Relaxed point defects in MoSSe (Pmma)

Each is one defect in a periodic cell, named by the atoms that it adds and removes. Nearby atoms may have rearranged, and its site needn't be the most stable one. Unless it was free, the lattice is the bulk crystal's, which may come from another functional.

One S vacancy (Mo48S47Se48, charge -2), relaxed in r2SCAN+rVV10:
143
Lattice="0 9.7167 11.2061 0 9.7167 -11.2061 -12.8131 9.7167 0" pbc="T T T"
Se -11.267 17.87 -10.097
S -1.674 9.718 -9.386
S -4.755 12.957 -9.384
Mo -9.599 16.176 -9.23
Mo -3.216 9.717 -7.55
Mo -3.21 12.955 -7.55
S -8.082 12.936 -7.425
S -8.023 16.139 -7.429
S -11.137 16.236 -7.416
Se -1.528 8.102 -6.588
Se -4.889 11.338 -6.579
Se -1.531 11.332 -6.589
Se -4.886 14.573 -6.577
Se -1.53 14.573 -6.584
Mo -9.49 17.767 -6.561
Mo -9.608 14.563 -6.523
Se -11.245 21.012 -4.762
Mo -3.204 8.098 -4.686
Mo -3.205 11.334 -4.685
Mo -3.204 14.573 -4.681
Se -11.251 17.833 -4.743
Se -7.944 21.055 -4.667
Se -7.967 11.327 -4.61
Se -11.29 14.582 -4.628
Se -7.946 14.559 -4.614
Se -7.904 17.799 -4.617
S -1.664 6.479 -3.782
S -4.747 9.716 -3.782
S -1.66 9.716 -3.784
S -4.746 12.953 -3.782
S -1.662 12.953 -3.783
S -4.747 16.192 -3.781
S -1.663 16.195 -3.782
S -4.748 19.434 -3.782
Mo -9.612 16.198 -3.671
Mo -9.61 19.415 -3.694
Mo -9.624 22.662 -3.678
Mo -9.634 12.952 -3.645
Mo -3.208 6.48 -1.946
Mo -3.205 9.716 -1.946
Mo -3.205 12.954 -1.946
Mo -3.205 16.195 -1.945
S -11.161 19.432 -1.862
Mo -3.208 19.433 -1.944
S -8.11 9.715 -1.792
S -8.098 12.949 -1.805
S -11.176 12.957 -1.8
S -11.171 16.211 -1.844
S -8.084 16.199 -1.828
S -8.085 19.436 -1.842
S -11.179 22.655 -1.845
S -8.092 22.666 -1.837
S -11.182 25.914 -1.793
Se -4.887 4.86 -0.98
Se -1.532 4.859 -0.977
Se -4.888 8.099 -0.978
Se -1.53 8.096 -0.978
Se -4.884 11.337 -0.979
Se -1.527 11.336 -0.978
Se -4.883 14.573 -0.979
Se -1.528 14.575 -0.977
Se -4.886 17.813 -0.981
Se -1.529 17.815 -0.974
Se -4.888 21.054 -0.982
Mo -9.638 8.104 -0.885
Mo -9.64 11.336 -0.886
Mo -9.631 14.589 -0.925
Mo -9.627 17.821 -0.934
Mo -9.632 21.048 -0.937
Mo -9.637 24.28 -0.925
Mo -3.211 4.859 0.921
Mo -3.21 8.099 0.92
Mo -3.208 11.337 0.92
Mo -3.206 14.575 0.922
Mo -3.212 17.814 0.92
Mo -3.214 21.055 0.92
Se -7.96 8.134 1.017
Se -7.935 11.324 0.993
Se -11.292 14.58 0.977
Se -7.94 14.598 0.962
Se -11.302 17.818 0.967
Se -7.955 17.824 0.97
Se -11.303 21.055 0.968
Se -7.959 21.051 0.967
Se -11.293 24.304 0.987
Se -7.947 24.285 0.964
Se -11.31 11.344 1.081
S -1.67 3.238 1.82
S -4.752 6.48 1.821
S -1.668 6.479 1.821
S -4.751 9.718 1.822
S -1.666 9.717 1.822
S -4.75 12.956 1.82
S -1.664 12.956 1.821
S -4.751 16.193 1.822
S -1.666 16.198 1.821
S -4.757 19.434 1.819
Mo -9.597 12.979 1.946
Mo -9.626 16.205 1.939
Mo -9.632 19.435 1.941
Mo -9.626 22.669 1.941
Mo -9.603 9.805 2.084
Mo -3.21 6.477 3.657
Mo -3.209 9.717 3.658
S -11.17 12.926 3.742
Mo -3.208 12.957 3.656
Mo -3.207 16.196 3.658
S -8.006 9.705 3.809
S -8.038 12.989 3.78
S -11.172 16.19 3.775
S -8.089 16.205 3.783
S -11.176 19.433 3.78
S -8.096 19.431 3.785
S -11.168 22.678 3.779
Mo -9.551 11.356 4.541
Se -4.886 8.096 4.626
Se -1.532 8.096 4.624
Se -4.886 11.338 4.625
Se -1.532 11.337 4.624
Se -4.885 14.577 4.626
Se -1.529 14.577 4.624
Se -4.888 17.812 4.626
Mo -9.624 14.577 4.672
Mo -9.638 17.814 4.686
Mo -9.635 21.049 4.686
Mo -3.206 8.097 6.524
Mo -3.207 11.337 6.524
Mo -3.206 14.575 6.525
Se -11.302 14.561 6.575
Se -7.964 14.578 6.585
Se -11.313 17.811 6.592
Se -7.971 17.814 6.597
Se -11.31 21.054 6.591
S -1.665 9.717 7.426
S -4.751 12.956 7.423
S -1.664 12.955 7.425
S -4.749 16.196 7.423
Mo -9.643 16.192 7.563
Mo -9.645 19.432 7.57
Mo -3.209 12.956 9.259
S -8.102 16.202 9.403
S -11.184 19.432 9.423
Se -1.532 11.337 10.231

One Se vacancy (Mo48S48Se47, charge -2), relaxed in r2SCAN+rVV10:
143
Lattice="0 9.7167 11.2061 0 9.7167 -11.2061 -12.8131 9.7167 0" pbc="T T T"
Se -11.251 17.99 -10.229
S -1.669 9.723 -9.379
S -4.755 12.958 -9.379
Mo -9.641 16.241 -9.264
Mo -3.212 9.719 -7.542
Mo -3.212 12.952 -7.542
S -11.171 19.52 -7.463
S -8.108 12.969 -7.434
S -11.185 16.229 -7.436
S -8.108 16.216 -7.436
Se -1.531 8.101 -6.578
Se -4.892 11.336 -6.575
Se -1.532 11.336 -6.578
Se -4.887 14.577 -6.577
Se -1.531 14.571 -6.578
Mo -9.646 14.594 -6.531
Mo -9.635 17.842 -6.538
Mo -9.591 21.053 -6.507
Mo -3.208 8.096 -4.678
Se -7.951 11.337 -4.651
Mo -3.21 11.336 -4.681
Mo -3.208 14.575 -4.678
Se -11.308 14.574 -4.614
Se -7.96 14.586 -4.646
Se -11.305 17.827 -4.634
Se -7.961 17.818 -4.633
Se -11.291 21.053 -4.627
Se -7.935 21.053 -4.594
S -1.664 6.478 -3.777
S -4.752 9.715 -3.778
S -1.667 9.717 -3.779
S -4.752 12.957 -3.777
S -1.666 12.955 -3.779
S -4.748 16.196 -3.776
S -1.664 16.194 -3.777
S -4.745 19.434 -3.775
Mo -9.614 12.955 -3.664
Mo -9.633 16.2 -3.661
Mo -9.628 19.436 -3.651
Mo -9.628 22.67 -3.652
Mo -3.204 6.475 -1.939
S -8.03 9.699 -1.865
Mo -3.206 9.716 -1.941
S -8.03 12.973 -1.864
Mo -3.206 12.956 -1.941
Mo -3.204 16.196 -1.939
Mo -3.203 19.435 -1.936
S -11.12 12.887 -1.767
S -11.165 16.169 -1.817
S -8.083 16.195 -1.828
S -11.174 19.428 -1.819
S -8.095 19.428 -1.809
S -11.174 22.678 -1.819
S -8.095 22.678 -1.809
S -11.165 25.936 -1.818
Se -4.884 4.856 -0.973
Se -1.525 4.855 -0.97
Se -4.883 8.095 -0.972
Se -1.527 8.096 -0.974
Se -4.881 11.336 -0.975
Se -1.529 11.336 -0.975
Se -4.882 14.577 -0.972
Se -1.527 14.575 -0.974
Se -4.884 17.815 -0.973
Se -1.525 17.817 -0.97
Se -4.887 21.052 -0.975
Mo -9.605 8.126 -0.95
Mo -9.468 11.335 -0.942
Mo -9.605 14.546 -0.948
Mo -9.637 17.8 -0.922
Mo -9.638 21.053 -0.916
Mo -9.637 24.306 -0.922
Mo -3.208 4.856 0.926
Mo -3.203 8.095 0.925
Se -7.824 11.337 0.942
Mo -3.205 11.336 0.925
Mo -3.203 14.577 0.925
Mo -3.208 17.816 0.926
Mo -3.216 21.053 0.925
Se -7.96 8.154 0.99
Se -11.252 14.4 0.978
Se -7.96 14.52 0.99
Se -11.316 17.771 0.971
Se -7.972 17.783 0.982
Se -11.314 21.053 0.979
Se -7.974 21.054 0.987
Se -11.316 24.336 0.971
Se -7.972 24.324 0.982
S -1.669 3.233 1.827
S -4.749 6.479 1.825
S -1.663 6.473 1.826
S -4.745 9.716 1.826
S -1.662 9.716 1.826
S -4.745 12.957 1.826
S -1.662 12.956 1.826
S -4.749 16.193 1.825
S -1.663 16.199 1.826
S -4.755 19.431 1.827
Mo -9.641 16.149 1.942
Mo -9.647 19.416 1.938
Mo -9.647 22.691 1.938
Mo -9.568 9.886 1.986
Mo -9.568 12.788 1.984
Mo -3.207 6.477 3.662
Mo -3.205 9.716 3.664
S -11.171 12.869 3.743
Mo -3.205 12.955 3.664
Mo -3.207 16.195 3.662
S -8.048 9.715 3.78
S -8.048 12.957 3.779
S -11.184 16.16 3.77
S -8.107 16.173 3.77
S -11.184 19.424 3.777
S -8.108 19.421 3.772
S -11.184 22.683 3.777
Se -4.884 8.097 4.63
Se -1.528 8.095 4.629
Se -4.882 11.336 4.631
Se -1.526 11.336 4.63
Se -4.884 14.574 4.63
Se -1.528 14.576 4.63
Se -4.887 17.811 4.629
Mo -9.634 14.548 4.668
Mo -9.646 17.796 4.674
Mo -9.64 21.053 4.67
Mo -3.204 8.097 6.529
Mo -3.203 11.336 6.529
Mo -3.205 14.574 6.529
Se -11.305 14.562 6.572
Se -7.961 14.571 6.572
Se -11.308 17.815 6.591
Se -7.96 17.804 6.56
Se -11.295 21.053 6.586
S -1.662 9.717 7.432
S -4.745 12.954 7.431
S -1.662 12.954 7.432
S -4.748 16.192 7.43
Mo -9.632 16.189 7.544
Mo -9.614 19.434 7.541
Mo -3.203 12.953 9.27
S -8.082 16.194 9.377
S -11.121 19.502 9.438
Se -1.523 11.336 10.245
